Relaxed structures from a DFT study of CH4 adsorbed on bare GaAs(110)

They can include metastable forms and reference structures, such as a clean host or a free molecule. Learned potentials proposed many of the starting structures, and made any amorphous part.

A slab (As30CGa30H4), relaxed in r2SCAN+rVV10 with the first 24 atoms held:
65
Lattice="11.9803 0 0 0 11.2952 0 0 0 25" pbc="T T F"
As 1.997 1.584 5
As 5.99 1.583 5.001
As 9.984 1.584 5
As 1.997 7.231 5
As 5.99 7.231 5
As 9.984 7.231 5
Ga 0 0.397 5.671
Ga 3.993 0.396 5.671
Ga 7.987 0.396 5.671
Ga 0 6.044 5.671
Ga 3.993 6.044 5.671
Ga 7.987 6.044 5.671
Ga 1.996 2.787 7.159
Ga 5.99 2.787 7.159
Ga 9.984 2.787 7.159
As 0 4.211 7.239
As 3.993 4.21 7.239
As 7.987 4.21 7.239
Ga 1.997 8.434 7.158
Ga 5.99 8.434 7.159
Ga 9.984 8.434 7.158
As 0 9.858 7.238
As 3.994 9.858 7.238
As 7.987 9.858 7.238
Ga 0 -0.001 9.231
Ga 3.993 0 9.23
As 1.996 1.434 9.231
As 5.99 1.433 9.233
As 9.983 1.433 9.232
Ga 3.994 5.644 9.233
Ga 7.987 5.642 9.236
Ga 11.979 5.644 9.234
As 1.997 7.077 9.23
As 5.991 7.078 9.231
As 9.983 7.078 9.231
Ga 7.987 11.293 9.232
As 3.994 4.211 11.23
As 7.986 4.213 11.233
As 11.979 4.211 11.23
As 0.001 9.856 11.221
As 3.991 9.857 11.22
As 7.987 9.855 11.223
Ga 1.997 2.789 11.303
Ga 5.992 2.787 11.307
Ga 9.982 2.788 11.305
Ga 1.996 8.434 11.298
Ga 5.987 8.435 11.3
Ga 9.985 8.433 11.302
Ga 0.005 0.394 12.786
Ga 3.991 0.393 12.786
Ga 7.987 0.393 12.79
Ga -0.001 6.049 12.794
Ga 7.984 6.038 12.818
Ga 3.992 6.051 12.792
As 1.998 1.583 13.461
As 5.987 1.575 13.462
As 9.988 1.575 13.46
As 1.996 7.238 13.46
As 5.986 7.243 13.459
As 9.985 7.24 13.461
H 8.464 4.123 14.736
H 6.784 4.414 15.271
C 7.829 4.424 15.574
H 8.111 5.416 15.924
H 7.977 3.698 16.372

A slab (As30CGa30H4), relaxed in r2SCAN+rVV10 with the first 24 atoms held:
65
Lattice="11.9803 0 0 0 11.2952 0 0 0 25" pbc="T T F"
As 1.997 1.584 5
As 5.99 1.583 5.001
As 9.984 1.584 5
As 1.997 7.231 5
As 5.99 7.231 5
As 9.984 7.231 5
Ga 0 0.397 5.671
Ga 3.993 0.396 5.671
Ga 7.987 0.396 5.671
Ga 0 6.044 5.671
Ga 3.993 6.044 5.671
Ga 7.987 6.044 5.671
Ga 1.996 2.787 7.159
Ga 5.99 2.787 7.159
Ga 9.984 2.787 7.159
As 0 4.211 7.239
As 3.993 4.21 7.239
As 7.987 4.21 7.239
Ga 1.997 8.434 7.158
Ga 5.99 8.434 7.159
Ga 9.984 8.434 7.158
As 0 9.858 7.238
As 3.994 9.858 7.238
As 7.987 9.858 7.238
As 1.996 1.43 9.23
As 5.99 1.428 9.23
As 9.984 1.43 9.231
Ga 0 5.646 9.233
Ga 3.994 5.648 9.231
Ga 7.987 5.648 9.231
As 1.996 7.081 9.232
As 5.99 7.082 9.231
As 9.984 7.081 9.232
Ga 0 11.289 9.236
Ga 3.992 11.291 9.233
Ga 7.988 11.291 9.233
As 0 4.207 11.223
As 3.995 4.209 11.219
As 7.985 4.209 11.22
As 0 9.861 11.235
As 3.992 9.859 11.23
As 7.988 9.859 11.23
Ga 1.999 2.787 11.3
Ga 5.99 2.786 11.297
Ga 9.981 2.787 11.3
Ga 1.995 8.435 11.306
Ga 5.99 8.437 11.304
Ga 9.985 8.435 11.306
Ga 0 0.393 12.818
Ga 3.994 0.404 12.792
Ga 7.987 0.403 12.793
Ga 0 6.041 12.79
Ga 3.997 6.04 12.786
Ga 7.982 6.04 12.786
As 2 1.596 13.459
As 5.99 1.591 13.46
As 9.98 1.595 13.46
As 2 7.222 13.461
As 5.99 7.231 13.461
As 9.979 7.221 13.46
H 11.175 9.887 14.893
H 0.978 9.975 15.02
C 0.037 10.079 15.56
H 11.938 11.076 15.989
H 0.012 9.333 16.353

A slab (As30CGa30H4), relaxed in r2SCAN+rVV10 with the first 24 atoms held:
65
Lattice="11.9803 0 0 0 11.2952 0 0 0 25" pbc="T T F"
As 1.997 1.584 5
As 5.99 1.583 5.001
As 9.984 1.584 5
As 1.997 7.231 5
As 5.99 7.231 5
As 9.984 7.231 5
Ga 0 0.397 5.671
Ga 3.993 0.396 5.671
Ga 7.987 0.396 5.671
Ga 0 6.044 5.671
Ga 3.993 6.044 5.671
Ga 7.987 6.044 5.671
Ga 1.996 2.787 7.159
Ga 5.99 2.787 7.159
Ga 9.984 2.787 7.159
As 0 4.211 7.239
As 3.993 4.21 7.239
As 7.987 4.21 7.239
Ga 1.997 8.434 7.158
Ga 5.99 8.434 7.159
Ga 9.984 8.434 7.158
As 0 9.858 7.238
As 3.994 9.858 7.238
As 7.987 9.858 7.238
As 1.996 1.429 9.23
As 5.991 1.43 9.23
As 9.983 1.43 9.23
Ga 0.001 5.648 9.231
Ga 3.993 5.647 9.231
Ga 7.987 5.646 9.232
As 1.997 7.082 9.231
As 5.991 7.081 9.232
As 9.983 7.081 9.232
Ga 3.995 11.291 9.233
Ga 7.987 11.29 9.236
Ga 11.979 11.291 9.233
As 0.001 4.209 11.22
As 3.992 4.208 11.22
As 7.987 4.207 11.223
As -0.001 9.858 11.23
As 3.995 9.858 11.23
As 7.987 9.861 11.233
Ga 1.997 2.786 11.298
Ga 5.988 2.787 11.3
Ga 9.986 2.786 11.301
Ga 1.997 8.436 11.304
Ga 5.992 8.435 11.306
Ga 9.982 8.434 11.305
Ga 0 0.402 12.793
Ga 3.993 0.403 12.793
Ga 7.985 0.392 12.816
Ga 0.005 6.041 12.787
Ga 3.99 6.04 12.787
Ga 7.987 6.04 12.789
As 1.996 1.59 13.461
As 5.986 1.595 13.459
As 9.986 1.593 13.46
As 1.998 7.231 13.462
As 5.987 7.221 13.461
As 9.987 7.221 13.46
H 8.598 9.83 14.806
H 6.859 10.002 15.185
C 7.87 10.086 15.58
H 8.05 11.095 15.945
H 7.992 9.373 16.394

A slab (As30CGa30H4), relaxed in r2SCAN+rVV10 with the first 24 atoms held:
65
Lattice="11.9803 0 0 0 11.2952 0 0 0 25" pbc="T T F"
As 1.997 1.584 5
As 5.99 1.583 5.001
As 9.984 1.584 5
As 1.997 7.231 5
As 5.99 7.231 5
As 9.984 7.231 5
Ga 0 0.397 5.671
Ga 3.993 0.396 5.671
Ga 7.987 0.396 5.671
Ga 0 6.044 5.671
Ga 3.993 6.044 5.671
Ga 7.987 6.044 5.671
Ga 1.996 2.787 7.159
Ga 5.99 2.787 7.159
Ga 9.984 2.787 7.159
As 0 4.211 7.239
As 3.993 4.21 7.239
As 7.987 4.21 7.239
Ga 1.997 8.434 7.158
Ga 5.99 8.434 7.159
Ga 9.984 8.434 7.158
As 0 9.858 7.238
As 3.994 9.858 7.238
As 7.987 9.858 7.238
As 1.997 1.429 9.23
As 5.991 1.43 9.231
As 9.983 1.43 9.231
Ga 0.001 5.648 9.231
Ga 3.993 5.647 9.231
Ga 7.987 5.645 9.233
As 1.997 7.082 9.231
As 5.991 7.081 9.233
As 9.983 7.081 9.232
Ga -0.001 11.291 9.233
Ga 3.995 11.291 9.233
Ga 7.987 11.29 9.236
As 0.001 4.209 11.22
As 3.992 4.209 11.22
As 7.987 4.207 11.224
As -0.001 9.858 11.23
As 3.995 9.858 11.23
As 7.987 9.861 11.233
Ga 1.997 2.786 11.298
Ga 5.988 2.787 11.301
Ga 9.986 2.786 11.302
Ga 1.997 8.436 11.303
Ga 5.992 8.435 11.306
Ga 9.982 8.435 11.305
Ga -0.001 0.402 12.793
Ga 3.993 0.403 12.792
Ga 7.985 0.391 12.818
Ga 0.005 6.041 12.786
Ga 3.991 6.041 12.787
Ga 7.987 6.041 12.79
As 1.996 1.59 13.46
As 5.987 1.595 13.46
As 9.986 1.593 13.46
As 1.998 7.231 13.461
As 5.988 7.223 13.462
As 9.988 7.222 13.46
H 8.529 9.809 14.76
H 6.821 10.035 15.238
C 7.855 10.083 15.576
H 8.087 11.084 15.937
H 8.001 9.361 16.378
